Crystal record: BaVH6 (R-3)

This crystal was derived from BaVF6 (R-3; itself a constructed crystal) by replacing F by H.

How was it computed?
VASP relaxed the cell in PBEsol, with PBE PAW potentials (H, V_sv, Ba_sv_GW), a 520 eV cutoff, Gaussian smearing of 0.1 eV. That geometry also served for optB88-vdW+SOC (VASP) and r2SCAN (Quantum ESPRESSO).

Computing times, on virtual CPUs of a shared Intel Xeon server
Method | k-points | One run
PBEsol (VASP) | 8×8×8 | not given
optB88-vdW+SOC (VASP) | 8×8×8 | not given
r2SCAN (Quantum ESPRESSO) | 8×8×8 | 4.8 min on 12 CPUs
HSE06 (VASP) | 5×5×5 | not given
PBEsol+DMFT (w2dynamics) | 8×8×8 | not given
One run is the wall time to compute the 8-atom cell from scratch, at fixed geometry with those k-points, plus any analysis of its bands, orbitals and charges, which differs between methods. DMFT's k-points and times are for primitive cells, which can have fewer atoms, and one run covers its bands and all the iterations of its loop.

A machine-learned potential finds that this structure, once disturbed, distorts and gains at least 337 meV per atom. The density of states is a broadened average over interpolated bands, and can be 20% or more from the value at the Fermi level itself. Bulk BaVH6 was computed with parallel spins. At its relaxed geometry under PBEsol, one antiparallel start ends about 30 meV per magnetic atom higher, and no other order was tried.

Where are the atoms?
The crystal is trigonal (R-3). Its primitive cell in extended XYZ format, in Å:
8
Lattice="3.3007 1.9056 2.3173 -3.3007 1.9056 2.3173 0 -3.8113 2.3173" pbc="T T T"
H -0.441 1.236 4.636
H 0.441 -1.236 2.316
H -0.85 -1 4.636
H 0.85 1 2.316
H 1.291 -0.236 4.636
H -1.291 0.236 2.316
V 0 0 3.476
Ba 0 0 0

What does the calculation predict?
Property | Method and value
Formation energy (eV/atom) | PBEsol gives 0.071
Spin moment per atom (μB) | PBEsol gives 0.13, optB88-vdW+SOC gives 0.13, r2SCAN gives 0.13
Volume per atom (Å³) | PBEsol gives 10.93
Density of states at E_F (states/eV per atom) | PBEsol gives 0.76, optB88-vdW+SOC gives 0.63, r2SCAN gives 0.11

It has no band gap in PBEsol, and the states at the Fermi level are mainly V d. Dynamical mean-field theory (PBEsol+DMFT in w2dynamics; U = 5.8 eV and J = 0.64 eV on V d) describes the paramagnet at 600 K. Such results depend on U and J. The paramagnet is a bad metal, in which d electrons of V scatter too strongly to form quasiparticles, so it has no mass enhancement. It has unscreened d moments of up to 1.1 μB.

What is known of its stability?
GAM in the program VASP relaxes the crystal into a higher symmetry, or very nearly so. In PBEsol it is unstable against its elements.